Relaxed structures from a DFT study of MoO2Cl2 adsorbed on bare C54-TiSi2(001)

They can include metastable forms and reference structures, such as a clean host or a free molecule. Learned potentials proposed many of the starting structures, and made any amorphous part.

A slab (2 Cl, 1 Mo, 2 O, 64 Si and 32 Ti atoms), relaxed in r2SCAN+rVV10 with the first 48 atoms held:
101
Lattice="12.5473 0 0 -1.763 12.492 0 0 0 27" pbc="T T F"
Si 4.962 0.254 5
Ti 2.242 0.781 5
Si 12.07 1.307 5
Si 9.447 1.816 5
Ti 6.727 2.342 5
Si 4.008 2.869 5
Si 1.384 3.377 5
Ti 11.212 3.904 5
Si 8.493 4.43 5
Si 5.869 4.939 5
Ti 3.15 5.465 5
Si 0.43 5.992 5
Si 10.354 6.5 5
Ti 7.635 7.027 5
Si 4.915 7.553 5
Si 2.292 8.062 5
Ti -0.428 8.588 5
Si 9.4 9.115 5
Si 6.776 9.623 5
Ti 4.057 10.15 5
Si 1.337 10.676 5
Si -1.286 11.184 5
Ti 8.542 11.711 5
Si 5.822 12.238 5
Ti 0 0 7.127
Si 9.828 0.527 7.127
Si 7.204 1.035 7.127
Ti 4.485 1.562 7.127
Si 1.765 2.088 7.127
Si 11.689 2.596 7.127
Ti 8.97 3.123 7.127
Si 6.25 3.65 7.127
Si 3.627 4.158 7.127
Ti 0.907 4.684 7.127
Si 10.735 5.211 7.127
Si 8.112 5.719 7.127
Ti 5.392 6.246 7.127
Si 2.673 6.773 7.127
Si 0.049 7.281 7.127
Ti 9.877 7.808 7.127
Si 7.157 8.334 7.127
Si 4.534 8.842 7.127
Ti 1.815 9.369 7.127
Si -0.905 9.896 7.127
Si 9.019 10.404 7.127
Ti 6.299 10.931 7.127
Si 3.58 11.457 7.127
Si 0.956 11.965 7.127
Ti 2.696 3.123 9.241
Si 3.529 0.587 9.286
Si 0.911 1.076 9.284
Ti 10.764 1.546 9.31
Si 8.106 1.984 9.265
Si 5.425 2.585 9.28
Si -0.032 3.661 9.28
Si 9.834 4.261 9.265
Ti 7.177 4.699 9.31
Si 4.482 5.17 9.284
Si 1.864 5.658 9.286
Ti -0.854 6.252 9.252
Si 8.952 6.782 9.339
Si 6.306 7.301 9.251
Ti 3.599 7.799 9.345
Si 0.905 8.31 9.258
Si 10.807 8.813 9.279
Ti 8.089 9.368 9.256
Si 5.371 9.924 9.279
Si 2.725 10.427 9.258
Ti 0.032 10.938 9.345
Si 9.872 11.435 9.251
Si 7.226 11.955 9.339
Ti 4.483 12.485 9.252
Si 11.253 0.056 11.334
Si 10.339 3.043 11.255
Si 7.602 3.202 11.256
Si 6.688 6.19 11.334
Si 5.756 1.319 11.352
Si -0.362 4.927 11.352
Si 4.135 6.323 11.392
Ti 1.433 6.977 11.374
Si 11.177 7.589 11.377
Ti 5.8 8.608 11.395
Si 3.078 9.311 11.391
Si 0.554 9.426 11.391
Ti 10.379 10.129 11.395
Si 5.003 11.149 11.377
Ti 2.198 11.761 11.374
Si -0.504 12.414 11.392
Si 3.111 1.929 11.464
Ti 0.377 2.385 11.522
Ti 5.017 3.861 11.522
Si 2.283 4.316 11.464
Si 8.524 8.15 11.461
Si 7.655 10.586 11.461
Ti 8.531 0.839 11.694
Ti 9.411 5.406 11.693
Mo 8.971 3.123 13.291
O 8.612 1.232 13.491
O 9.335 5.013 13.491
Cl 11.414 2.51 13.728
Cl 6.531 3.734 13.73

A slab (2 Cl, 1 Mo, 2 O, 64 Si and 32 Ti atoms), relaxed in r2SCAN+rVV10 with the first 48 atoms held:
101
Lattice="12.5473 0 0 -1.763 12.492 0 0 0 27" pbc="T T F"
Si 4.962 0.254 5
Ti 2.242 0.781 5
Si 12.07 1.307 5
Si 9.447 1.816 5
Ti 6.727 2.342 5
Si 4.008 2.869 5
Si 1.384 3.377 5
Ti 11.212 3.904 5
Si 8.493 4.43 5
Si 5.869 4.939 5
Ti 3.15 5.465 5
Si 0.43 5.992 5
Si 10.354 6.5 5
Ti 7.635 7.027 5
Si 4.915 7.553 5
Si 2.292 8.062 5
Ti -0.428 8.588 5
Si 9.4 9.115 5
Si 6.776 9.623 5
Ti 4.057 10.15 5
Si 1.337 10.676 5
Si -1.286 11.184 5
Ti 8.542 11.711 5
Si 5.822 12.238 5
Ti 0 0 7.127
Si 9.828 0.527 7.127
Si 7.204 1.035 7.127
Ti 4.485 1.562 7.127
Si 1.765 2.088 7.127
Si 11.689 2.596 7.127
Ti 8.97 3.123 7.127
Si 6.25 3.65 7.127
Si 3.627 4.158 7.127
Ti 0.907 4.684 7.127
Si 10.735 5.211 7.127
Si 8.112 5.719 7.127
Ti 5.392 6.246 7.127
Si 2.673 6.773 7.127
Si 0.049 7.281 7.127
Ti 9.877 7.808 7.127
Si 7.157 8.334 7.127
Si 4.534 8.842 7.127
Ti 1.815 9.369 7.127
Si -0.905 9.896 7.127
Si 9.019 10.404 7.127
Ti 6.299 10.931 7.127
Si 3.58 11.457 7.127
Si 0.956 11.965 7.127
Ti 6.288 0.006 9.231
Si 0.916 1.058 9.237
Si 3.558 0.528 9.324
Ti 10.764 1.555 9.31
Si 8.045 2.057 9.253
Si 5.434 2.539 9.291
Ti 2.713 3.115 9.262
Si -0.014 3.662 9.257
Si 9.889 4.159 9.262
Ti 7.18 4.674 9.325
Si 4.484 5.173 9.256
Si 1.85 5.696 9.308
Ti 11.653 6.251 9.346
Si 8.929 6.792 9.262
Si 6.297 7.283 9.259
Ti 3.634 7.792 9.316
Si 0.921 8.273 9.261
Si 10.789 8.857 9.313
Ti 8.06 9.376 9.287
Si 5.361 9.955 9.284
Si 2.736 10.46 9.255
Ti 0.018 10.951 9.307
Si 9.857 11.438 9.284
Si 7.247 11.962 9.267
Si 3.147 9.283 11.305
Si 0.611 9.531 11.274
Si -0.46 12.45 11.315
Si 11.286 0.144 11.394
Ti 8.546 0.77 11.412
Si 5.811 1.178 11.443
Si 3.175 1.847 11.433
Ti 0.446 2.358 11.387
Si 10.248 2.993 11.376
Si 7.692 3.212 11.363
Ti 4.997 3.835 11.399
Si 2.275 4.408 11.431
Si -0.319 4.818 11.352
Ti 9.335 5.436 11.38
Si 6.67 6.17 11.398
Si 4.14 6.279 11.366
Si 8.592 7.985 11.362
Ti 5.79 8.622 11.363
Si 7.507 10.738 11.366
Si 4.919 11.293 11.445
Ti 1.436 7.084 11.488
Si 11.082 7.442 11.545
Ti 10.395 10.129 11.571
Ti 2.218 11.686 11.559
O 11.053 7.125 13.23
Mo -0.417 8.751 13.286
O 10.724 9.968 13.407
Cl 1.248 10.89 13.76
Cl 1.532 7.311 13.896

A slab (2 Cl, 1 Mo, 2 O, 64 Si and 32 Ti atoms), relaxed in r2SCAN+rVV10 with the first 48 atoms held:
101
Lattice="12.5473 0 0 -1.763 12.492 0 0 0 27" pbc="T T F"
Si 4.962 0.254 5
Ti 2.242 0.781 5
Si 12.07 1.307 5
Si 9.447 1.816 5
Ti 6.727 2.342 5
Si 4.008 2.869 5
Si 1.384 3.377 5
Ti 11.212 3.904 5
Si 8.493 4.43 5
Si 5.869 4.939 5
Ti 3.15 5.465 5
Si 0.43 5.992 5
Si 10.354 6.5 5
Ti 7.635 7.027 5
Si 4.915 7.553 5
Si 2.292 8.062 5
Ti -0.428 8.588 5
Si 9.4 9.115 5
Si 6.776 9.623 5
Ti 4.057 10.15 5
Si 1.337 10.676 5
Si -1.286 11.184 5
Ti 8.542 11.711 5
Si 5.822 12.238 5
Ti 0 0 7.127
Si 9.828 0.527 7.127
Si 7.204 1.035 7.127
Ti 4.485 1.562 7.127
Si 1.765 2.088 7.127
Si 11.689 2.596 7.127
Ti 8.97 3.123 7.127
Si 6.25 3.65 7.127
Si 3.627 4.158 7.127
Ti 0.907 4.684 7.127
Si 10.735 5.211 7.127
Si 8.112 5.719 7.127
Ti 5.392 6.246 7.127
Si 2.673 6.773 7.127
Si 0.049 7.281 7.127
Ti 9.877 7.808 7.127
Si 7.157 8.334 7.127
Si 4.534 8.842 7.127
Ti 1.815 9.369 7.127
Si -0.905 9.896 7.127
Si 9.019 10.404 7.127
Ti 6.299 10.931 7.127
Si 3.58 11.457 7.127
Si 0.956 11.965 7.127
Si 5.37 2.675 9.245
Ti 7.188 4.708 9.213
Si 1.83 5.727 9.246
Si 5.395 9.851 9.235
Si 3.603 0.479 9.312
Si 0.919 1.049 9.276
Ti 10.743 1.572 9.298
Si 8.03 2.141 9.321
Ti 2.703 3.118 9.347
Si -0.01 3.624 9.287
Si 9.915 4.15 9.272
Si 4.461 5.228 9.323
Ti -0.882 6.246 9.3
Si 8.95 6.757 9.258
Si 6.332 7.244 9.289
Ti 3.609 7.792 9.254
Si 0.891 8.332 9.267
Si 10.805 8.844 9.259
Ti 8.093 9.374 9.322
Si 2.745 10.379 9.316
Ti 0.013 10.914 9.28
Si 9.849 11.483 9.257
Si 7.21 11.992 9.29
Ti 4.527 12.478 9.316
Si 6.027 1.54 11.282
Si 2.169 4.612 11.341
Si 4.989 10.957 11.303
Si -0.487 12.316 11.343
Si 11.217 0.152 11.371
Si 3.189 1.662 11.406
Si 10.148 2.923 11.392
Si 7.595 3.562 11.413
Si -0.403 4.826 11.371
Ti 9.452 5.464 11.406
Si 6.68 5.942 11.405
Ti 1.33 7.017 11.401
Si 11.161 7.689 11.381
Si 8.613 7.934 11.369
Ti 5.888 8.556 11.408
Si 3.159 9.031 11.436
Si 0.534 9.51 11.37
Ti 10.313 10.169 11.367
Si 7.564 10.815 11.395
Ti 8.425 0.787 11.534
Ti 4.92 3.855 11.517
Si 4.08 6.547 11.45
Ti 0.461 2.318 11.569
Ti 2.27 11.704 11.588
O 6.773 1.02 12.886
Mo 4.857 1.268 13.286
O 2.538 12.002 13.441
Cl 0.627 2.36 13.838
Cl 4.642 3.581 13.969

A slab (2 Cl, 1 Mo, 2 O, 64 Si and 32 Ti atoms), relaxed in r2SCAN+rVV10 with the first 48 atoms held:
101
Lattice="12.5473 0 0 -1.763 12.492 0 0 0 27" pbc="T T F"
Si 4.962 0.254 5
Ti 2.242 0.781 5
Si 12.07 1.307 5
Si 9.447 1.816 5
Ti 6.727 2.342 5
Si 4.008 2.869 5
Si 1.384 3.377 5
Ti 11.212 3.904 5
Si 8.493 4.43 5
Si 5.869 4.939 5
Ti 3.15 5.465 5
Si 0.43 5.992 5
Si 10.354 6.5 5
Ti 7.635 7.027 5
Si 4.915 7.553 5
Si 2.292 8.062 5
Ti -0.428 8.588 5
Si 9.4 9.115 5
Si 6.776 9.623 5
Ti 4.057 10.15 5
Si 1.337 10.676 5
Si -1.286 11.184 5
Ti 8.542 11.711 5
Si 5.822 12.238 5
Ti 0 0 7.127
Si 9.828 0.527 7.127
Si 7.204 1.035 7.127
Ti 4.485 1.562 7.127
Si 1.765 2.088 7.127
Si 11.689 2.596 7.127
Ti 8.97 3.123 7.127
Si 6.25 3.65 7.127
Si 3.627 4.158 7.127
Ti 0.907 4.684 7.127
Si 10.735 5.211 7.127
Si 8.112 5.719 7.127
Ti 5.392 6.246 7.127
Si 2.673 6.773 7.127
Si 0.049 7.281 7.127
Ti 9.877 7.808 7.127
Si 7.157 8.334 7.127
Si 4.534 8.842 7.127
Ti 1.815 9.369 7.127
Si -0.905 9.896 7.127
Si 9.019 10.404 7.127
Ti 6.299 10.931 7.127
Si 3.58 11.457 7.127
Si 0.956 11.965 7.127
Si 9.873 4.202 9.235
Si 0.891 8.328 9.247
Ti 8.08 9.346 9.212
Si 9.899 11.379 9.244
Si 3.566 0.513 9.276
Si 0.882 1.08 9.313
Ti 10.743 1.576 9.316
Si 8.059 2.062 9.291
Si 5.42 2.571 9.257
Ti 2.708 3.139 9.281
Si -0.024 3.675 9.315
Ti 7.176 4.679 9.321
Si 4.465 5.211 9.259
Si 1.831 5.721 9.266
Ti 11.66 6.262 9.254
Si 8.937 6.81 9.289
Si 6.32 7.295 9.258
Ti 3.604 7.807 9.3
Si 10.808 8.826 9.322
Si 5.354 9.904 9.272
Si 2.732 10.43 9.287
Ti 0.019 10.936 9.346
Si 7.239 11.913 9.321
Ti 4.526 12.482 9.297
Si 11.006 0.023 11.282
Si 3.21 1.737 11.343
Si 10.278 3.096 11.303
Si 0.553 9.444 11.342
Si 5.815 1.409 11.372
Si 7.704 3.241 11.396
Ti 4.955 3.885 11.365
Si 2.187 4.543 11.37
Si -0.437 5.021 11.435
Ti 9.381 5.497 11.407
Si 6.657 6.118 11.37
Si 4.108 6.366 11.382
Ti 1.391 7.037 11.399
Si 11.189 7.508 11.45
Si 8.59 8.111 11.405
Ti 5.818 8.59 11.404
Si 3.126 9.228 11.37
Si 7.674 10.493 11.413
Si 5.122 11.131 11.392
Si -0.464 12.39 11.407
Ti 8.608 0.775 11.534
Ti 10.349 10.199 11.517
Ti 0.451 2.348 11.587
Ti 2.263 11.736 11.569
O 10.26 0.542 12.887
Mo 12.177 0.293 13.285
O 0.187 2.05 13.441
Cl 2.108 11.693 13.839
Cl 10.623 10.471 13.97

A slab (2 Cl, 1 Mo, 2 O, 64 Si and 32 Ti atoms), relaxed in rev-vdW-DF2 with the first 48 atoms held:
101
Lattice="12.6175 0 0 -1.7729 12.5619 0 0 0 27.1512" pbc="T T F"
Si 4.99 0.255 5.028
Ti 2.255 0.785 5.028
Si 12.138 1.314 5.028
Si 9.5 1.826 5.028
Ti 6.765 2.355 5.028
Si 4.03 2.885 5.028
Si 1.392 3.396 5.028
Ti 11.275 3.926 5.028
Si 8.541 4.455 5.028
Si 5.902 4.967 5.028
Ti 3.168 5.496 5.028
Si 0.432 6.026 5.028
Si 10.412 6.536 5.028
Ti 7.678 7.066 5.028
Si 4.942 7.595 5.028
Si 2.305 8.107 5.028
Ti -0.43 8.636 5.028
Si 9.453 9.166 5.028
Si 6.814 9.677 5.028
Ti 4.08 10.207 5.028
Si 1.344 10.736 5.028
Si -1.293 11.247 5.028
Ti 8.59 11.777 5.028
Si 5.855 12.306 5.028
Ti 0 0 7.167
Si 9.883 0.53 7.167
Si 7.244 1.041 7.167
Ti 4.51 1.571 7.167
Si 1.775 2.1 7.167
Si 11.755 2.611 7.167
Ti 9.02 3.141 7.167
Si 6.285 3.67 7.167
Si 3.647 4.181 7.167
Ti 0.912 4.71 7.167
Si 10.795 5.24 7.167
Si 8.157 5.751 7.167
Ti 5.422 6.281 7.167
Si 2.688 6.811 7.167
Si 0.049 7.322 7.167
Ti 9.932 7.852 7.167
Si 7.197 8.381 7.167
Si 4.559 8.892 7.167
Ti 1.825 9.421 7.167
Si -0.91 9.951 7.167
Si 9.069 10.462 7.167
Ti 6.334 10.992 7.167
Si 3.6 11.521 7.167
Si 0.961 12.032 7.167
Si 3.544 0.596 9.339
Ti 10.818 1.546 9.348
Si 8.136 2.065 9.315
Si 5.419 2.622 9.329
Ti 2.704 3.143 9.301
Si 9.918 4.241 9.313
Si 4.509 5.205 9.343
Si 1.868 5.691 9.336
Ti -0.857 6.29 9.287
Si 6.344 7.32 9.295
Si 0.922 8.361 9.311
Si 10.863 8.866 9.322
Ti 8.142 9.409 9.313
Si 5.411 9.956 9.31
Si 2.734 10.478 9.314
Si 9.944 11.498 9.292
Ti 4.516 12.551 9.332
Si 0.905 1.087 9.352
Si -0.027 3.683 9.356
Ti 7.229 4.709 9.381
Si 9.018 6.809 9.36
Ti 3.623 7.844 9.384
Ti 0.033 11.005 9.395
Si 7.251 12.01 9.352
Si 11.291 0.055 11.379
Si 5.786 1.381 11.398
Si 10.423 2.935 11.374
Si 7.65 3.227 11.404
Si -0.414 4.998 11.413
Si 6.721 6.202 11.407
Ti 1.431 7.018 11.428
Si 11.248 7.639 11.438
Ti 5.856 8.629 11.433
Ti 10.412 10.184 11.44
Si 5.077 11.139 11.437
Ti 2.23 11.827 11.422
Ti 8.557 0.801 11.527
Si 3.117 1.932 11.549
Si 2.232 4.335 11.538
Si 4.144 6.389 11.452
Si 8.616 8.11 11.486
Si 3.104 9.342 11.461
Si 0.546 9.494 11.455
Si 7.652 10.707 11.483
Si -0.498 12.482 11.474
Ti 0.274 2.38 11.645
Ti 5.028 3.902 11.591
Ti 9.501 5.427 11.636
O 11.174 2.627 12.953
Mo 9.149 3.204 13.335
O 9.494 5.041 13.475
Cl 6.595 3.811 13.827
Cl 8.638 0.862 13.941

A slab (2 Cl, 1 Mo, 2 O, 64 Si and 32 Ti atoms), relaxed in vdW-DF2 with the first 48 atoms held:
101
Lattice="12.8861 0 0 -1.8106 12.8293 0 0 0 27.729" pbc="T T F"
Si 5.096 0.261 5.135
Ti 2.303 0.802 5.135
Si 12.396 1.342 5.135
Si 9.702 1.865 5.135
Ti 6.909 2.405 5.135
Si 4.116 2.946 5.135
Si 1.421 3.468 5.135
Ti 11.515 4.009 5.135
Si 8.722 4.55 5.135
Si 6.028 5.072 5.135
Ti 3.235 5.613 5.135
Si 0.442 6.154 5.135
Si 10.634 6.676 5.135
Ti 7.841 7.217 5.135
Si 5.048 7.757 5.135
Si 2.354 8.28 5.135
Ti -0.44 8.82 5.135
Si 9.654 9.361 5.135
Si 6.959 9.883 5.135
Ti 4.166 10.424 5.135
Si 1.373 10.964 5.135
Si -1.321 11.486 5.135
Ti 8.773 12.027 5.135
Si 5.979 12.568 5.135
Ti 0 0 7.319
Si 10.093 0.541 7.319
Si 7.399 1.063 7.319
Ti 4.606 1.604 7.319
Si 1.813 2.144 7.319
Si 12.005 2.666 7.319
Ti 9.212 3.207 7.319
Si 6.419 3.749 7.319
Si 3.725 4.27 7.319
Ti 0.931 4.811 7.319
Si 11.025 5.352 7.319
Si 8.331 5.873 7.319
Ti 5.538 6.415 7.319
Si 2.745 6.956 7.319
Si 0.05 7.478 7.319
Ti 10.144 8.019 7.319
Si 7.35 8.559 7.319
Si 4.656 9.081 7.319
Ti 1.864 9.622 7.319
Si -0.929 10.163 7.319
Si 9.262 10.685 7.319
Ti 6.469 11.226 7.319
Si 3.677 11.766 7.319
Si 0.982 12.288 7.319
Ti 6.424 0.001 9.53
Si 3.653 0.554 9.474
Si 0.943 1.059 9.484
Si 5.518 2.685 9.482
Si -0.058 3.773 9.493
Si 4.596 5.347 9.498
Si 1.847 5.877 9.492
Si 6.475 7.448 9.474
Ti 3.696 8.032 9.522
Si 0.891 8.579 9.493
Si 11.081 9.02 9.514
Ti 8.292 9.611 9.531
Si 5.535 10.161 9.474
Si 2.799 10.674 9.478
Si 10.154 11.778 9.456
Ti 11.011 1.591 9.574
Si 8.3 2.182 9.551
Ti 2.768 3.22 9.551
Ti 7.353 4.824 9.558
Ti -0.891 6.438 9.578
Si 9.214 6.91 9.562
Ti 0.013 11.247 9.551
Si 7.359 12.281 9.559
Si 10.261 4.279 9.71
Si 5.809 1.472 11.579
Ti 0.651 2.473 11.639
Si 2.081 4.735 11.626
Si 6.652 6.304 11.641
Si 4.106 6.51 11.602
Ti 1.434 7.256 11.64
Ti 5.96 8.796 11.591
Ti 10.598 10.44 11.568
Si 5.139 11.304 11.64
Ti 2.387 12.03 11.58
Si 9.527 12.781 11.622
Si 3.294 1.617 11.657
Si 7.581 3.33 11.674
Si 8.764 8.144 11.663
Si 3.179 9.512 11.676
Si 0.616 9.808 11.655
Si 7.685 10.992 11.696
Si -0.701 12.714 11.682
Ti 8.734 0.869 11.754
Ti 4.968 3.997 11.804
Si 11.502 8.061 11.896
Si 10.575 2.945 11.994
Ti 9.639 5.577 12.011
Si -0.66 5.907 12.301
O 12.1 2.899 12.735
Mo 8.867 3.341 13.642
O 9.098 5.202 13.82
Cl 4.698 3.947 14.121
Cl 8.491 0.959 14.303

A slab (2 Cl, 1 Mo, 2 O, 64 Si and 32 Ti atoms), relaxed in optB88-vdW with the first 48 atoms held:
101
Lattice="12.6778 0 0 -1.7814 12.6219 0 0 0 27.2808" pbc="T T F"
Si 5.014 0.257 5.052
Ti 2.265 0.789 5.052
Si 12.195 1.321 5.052
Si 9.545 1.835 5.052
Ti 6.797 2.366 5.052
Si 4.05 2.899 5.052
Si 1.398 3.412 5.052
Ti 11.329 3.945 5.052
Si 8.581 4.476 5.052
Si 5.93 4.99 5.052
Ti 3.183 5.522 5.052
Si 0.434 6.054 5.052
Si 10.462 6.568 5.052
Ti 7.714 7.1 5.052
Si 4.966 7.632 5.052
Si 2.316 8.146 5.052
Ti -0.433 8.677 5.052
Si 9.498 9.21 5.052
Si 6.847 9.723 5.052
Ti 4.099 10.256 5.052
Si 1.351 10.787 5.052
Si -1.299 11.3 5.052
Ti 8.631 11.833 5.052
Si 5.883 12.365 5.052
Ti 0 0 7.201
Si 9.93 0.532 7.201
Si 7.279 1.046 7.201
Ti 4.532 1.578 7.201
Si 1.783 2.11 7.201
Si 11.811 2.623 7.201
Ti 9.063 3.156 7.201
Si 6.315 3.688 7.201
Si 3.665 4.201 7.201
Ti 0.916 4.733 7.201
Si 10.847 5.265 7.201
Si 8.196 5.779 7.201
Ti 5.448 6.311 7.201
Si 2.701 6.843 7.201
Si 0.049 7.357 7.201
Ti 9.98 7.889 7.201
Si 7.231 8.421 7.201
Si 4.581 8.934 7.201
Ti 1.834 9.466 7.201
Si -0.914 9.999 7.201
Si 9.113 10.512 7.201
Ti 6.364 11.045 7.201
Si 3.617 11.576 7.201
Si 0.966 12.089 7.201
Ti 2.716 3.158 9.338
Ti -0.855 6.316 9.329
Si 6.374 7.344 9.333
Si 0.935 8.398 9.35
Si 5.44 10.008 9.344
Si 9.997 11.56 9.329
Si 3.556 0.608 9.376
Si 0.909 1.096 9.392
Ti 10.87 1.549 9.389
Si 8.178 2.081 9.354
Si 5.437 2.639 9.367
Si -0.026 3.701 9.4
Si 9.966 4.262 9.353
Ti 7.262 4.731 9.423
Si 4.529 5.229 9.384
Si 1.88 5.708 9.374
Si 9.07 6.824 9.388
Ti 3.641 7.886 9.436
Si 10.912 8.901 9.356
Ti 8.182 9.451 9.371
Si 2.741 10.53 9.354
Ti 0.032 11.056 9.449
Si 7.276 12.081 9.382
Ti 4.532 12.614 9.38
Si 11.353 0.043 11.427
Si 5.802 1.407 11.438
Si 10.458 2.935 11.42
Si 7.679 3.237 11.447
Ti 2.235 11.896 11.449
Si -0.404 5.017 11.459
Si 6.738 6.236 11.459
Si 4.171 6.41 11.498
Ti 1.45 7.041 11.456
Si 11.301 7.693 11.486
Si 8.685 8.067 11.507
Ti 5.896 8.673 11.451
Si 3.112 9.418 11.515
Si 0.55 9.506 11.508
Ti 10.454 10.227 11.459
Si 7.666 10.825 11.503
Si 5.104 11.17 11.485
Si -0.505 12.564 11.52
Ti 8.592 0.808 11.564
Si 3.132 1.968 11.621
Ti 5.053 3.927 11.634
Si 2.236 4.315 11.613
Ti 0.26 2.385 11.693
Ti 9.56 5.445 11.678
O 11.226 2.635 12.983
Mo 9.177 3.222 13.383
O 9.551 5.058 13.518
Cl 6.643 3.831 13.903
Cl 8.678 0.866 13.989

The free adsorbate (2 Cl, 1 Mo and 2 O atoms), relaxed in optB88-vdW:
5
pbc="F F F"
Mo 0.055 -0.011 -0.09
O 1.703 0.295 -0.306
O -0.551 -0.532 -1.58
Cl -0.993 1.893 0.528
Cl -0.214 -1.645 1.448

A slab (2 Cl, 1 Mo, 2 O, 64 Si and 32 Ti atoms), relaxed in rev-vdW-DF2 with the first 48 atoms held:
101
Lattice="12.6175 0 0 -1.7729 12.5619 0 0 0 27.1512" pbc="T T F"
Si 4.99 0.255 5.028
Ti 2.255 0.785 5.028
Si 12.138 1.314 5.028
Si 9.5 1.826 5.028
Ti 6.765 2.355 5.028
Si 4.03 2.885 5.028
Si 1.392 3.396 5.028
Ti 11.275 3.926 5.028
Si 8.541 4.455 5.028
Si 5.902 4.967 5.028
Ti 3.168 5.496 5.028
Si 0.432 6.026 5.028
Si 10.412 6.536 5.028
Ti 7.678 7.066 5.028
Si 4.942 7.595 5.028
Si 2.305 8.107 5.028
Ti -0.43 8.636 5.028
Si 9.453 9.166 5.028
Si 6.814 9.677 5.028
Ti 4.08 10.207 5.028
Si 1.344 10.736 5.028
Si -1.293 11.247 5.028
Ti 8.59 11.777 5.028
Si 5.855 12.306 5.028
Ti 0 0 7.167
Si 9.883 0.53 7.167
Si 7.244 1.041 7.167
Ti 4.51 1.571 7.167
Si 1.775 2.1 7.167
Si 11.755 2.611 7.167
Ti 9.02 3.141 7.167
Si 6.285 3.67 7.167
Si 3.647 4.181 7.167
Ti 0.912 4.71 7.167
Si 10.795 5.24 7.167
Si 8.157 5.751 7.167
Ti 5.422 6.281 7.167
Si 2.688 6.811 7.167
Si 0.049 7.322 7.167
Ti 9.932 7.852 7.167
Si 7.197 8.381 7.167
Si 4.559 8.892 7.167
Ti 1.825 9.421 7.167
Si -0.91 9.951 7.167
Si 9.069 10.462 7.167
Ti 6.334 10.992 7.167
Si 3.6 11.521 7.167
Si 0.961 12.032 7.167
Si 3.591 0.518 9.331
Si 8.108 2.076 9.348
Si 5.444 2.588 9.306
Ti 2.726 3.153 9.329
Si 9.923 4.216 9.287
Si 4.497 5.244 9.312
Si 1.833 5.747 9.317
Ti 11.727 6.296 9.317
Si 8.995 6.847 9.335
Si 6.348 7.33 9.312
Ti 3.624 7.85 9.346
Si 0.906 8.381 9.301
Ti 8.122 9.4 9.266
Si 5.388 9.96 9.319
Si 2.743 10.484 9.345
Si 9.967 11.443 9.284
Ti 4.546 12.554 9.35
Si 0.88 1.076 9.368
Ti 10.8 1.591 9.351
Si -0.012 3.684 9.36
Ti 7.218 4.705 9.369
Si 10.859 8.88 9.368
Ti 0.021 10.997 9.396
Si 7.259 11.986 9.366
Si 11.09 0.054 11.308
Si 5.844 1.421 11.438
Si 3.222 1.754 11.415
Si 10.342 3.096 11.371
Ti 4.978 3.909 11.421
Si 2.215 4.559 11.44
Si 6.702 6.138 11.441
Ti 1.389 7.071 11.446
Si 3.147 9.258 11.443
Si 0.551 9.505 11.418
Si 7.747 3.274 11.466
Si -0.413 5 11.482
Ti 9.449 5.525 11.45
Si 4.127 6.423 11.45
Si 11.234 7.597 11.504
Si 8.64 8.14 11.469
Ti 5.857 8.64 11.451
Si 7.715 10.587 11.465
Si 5.148 11.192 11.457
Si -0.454 12.443 11.482
Ti 8.673 0.781 11.596
Ti 0.458 2.353 11.643
Ti 10.397 10.271 11.56
Ti 2.278 11.8 11.621
O 10.296 0.566 12.958
Mo 12.214 0.303 13.344
O 0.192 2.055 13.506
Cl 2.14 11.753 13.892
Cl 10.646 10.538 14.011

A slab (2 Cl, 1 Mo, 2 O, 64 Si and 32 Ti atoms), relaxed in vdW-DF2 with the first 48 atoms held:
101
Lattice="12.8861 0 0 -1.8106 12.8293 0 0 0 27.729" pbc="T T F"
Si 5.096 0.261 5.135
Ti 2.303 0.802 5.135
Si 12.396 1.342 5.135
Si 9.702 1.865 5.135
Ti 6.909 2.405 5.135
Si 4.116 2.946 5.135
Si 1.421 3.468 5.135
Ti 11.515 4.009 5.135
Si 8.722 4.55 5.135
Si 6.028 5.072 5.135
Ti 3.235 5.613 5.135
Si 0.442 6.154 5.135
Si 10.634 6.676 5.135
Ti 7.841 7.217 5.135
Si 5.048 7.757 5.135
Si 2.354 8.28 5.135
Ti -0.44 8.82 5.135
Si 9.654 9.361 5.135
Si 6.959 9.883 5.135
Ti 4.166 10.424 5.135
Si 1.373 10.964 5.135
Si -1.321 11.486 5.135
Ti 8.773 12.027 5.135
Si 5.979 12.568 5.135
Ti 0 0 7.319
Si 10.093 0.541 7.319
Si 7.399 1.063 7.319
Ti 4.606 1.604 7.319
Si 1.813 2.144 7.319
Si 12.005 2.666 7.319
Ti 9.212 3.207 7.319
Si 6.419 3.749 7.319
Si 3.725 4.27 7.319
Ti 0.931 4.811 7.319
Si 11.025 5.352 7.319
Si 8.331 5.873 7.319
Ti 5.538 6.415 7.319
Si 2.745 6.956 7.319
Si 0.05 7.478 7.319
Ti 10.144 8.019 7.319
Si 7.35 8.559 7.319
Si 4.656 9.081 7.319
Ti 1.864 9.622 7.319
Si -0.929 10.163 7.319
Si 9.262 10.685 7.319
Ti 6.469 11.226 7.319
Si 3.677 11.766 7.319
Si 0.982 12.288 7.319
Si 3.814 0.449 9.452
Si 0.783 1.266 9.471
Ti 11.024 1.683 9.479
Si 8.282 2.069 9.543
Si 5.555 2.597 9.526
Si 10.111 4.292 9.452
Si 4.59 5.327 9.523
Si 1.873 5.812 9.489
Ti 11.97 6.436 9.546
Si 9.189 7.038 9.495
Si 6.474 7.453 9.495
Ti 3.702 7.989 9.549
Si 0.919 8.609 9.486
Si 5.485 10.168 9.479
Si 10.232 11.539 9.503
Si 7.458 12.358 9.521
Ti 4.654 12.806 9.529
Ti 2.786 3.173 9.572
Si 0.001 3.766 9.575
Ti 7.38 4.781 9.581
Si 11.069 9.076 9.581
Ti 8.253 9.656 9.589
Si 2.854 10.681 9.562
Ti 0.048 11.223 9.555
Si 11.751 0.16 11.332
Si 2.29 0.81 11.258
Si 6.159 11.415 11.476
Si 5.815 1.381 11.638
Si 10.483 3.21 11.574
Ti 9.635 5.638 11.558
Ti 1.382 7.217 11.555
Ti 5.91 8.783 11.618
Si 0.703 9.762 11.647
Si 7.928 3.186 11.708
Ti 5.209 3.974 11.651
Si 2.087 4.699 11.729
Si -0.481 4.989 11.71
Si 6.771 6.303 11.677
Si 4.187 6.458 11.698
Si 11.499 7.926 11.706
Si 3.26 9.492 11.693
Si 8.701 8.051 11.777
Ti 10.52 10.434 11.877
Ti 2.343 11.967 11.861
Ti 9.191 0.855 11.964
Ti 0.266 2.373 12.071
Si 8.004 10.156 12.496
Si 3.063 2.725 12.56
Mo 11.621 0.341 13.643
O 9.775 0.705 13.803
O -0.188 1.872 13.882
Cl 2.321 12.116 14.152
Cl 11.029 11.096 14.258
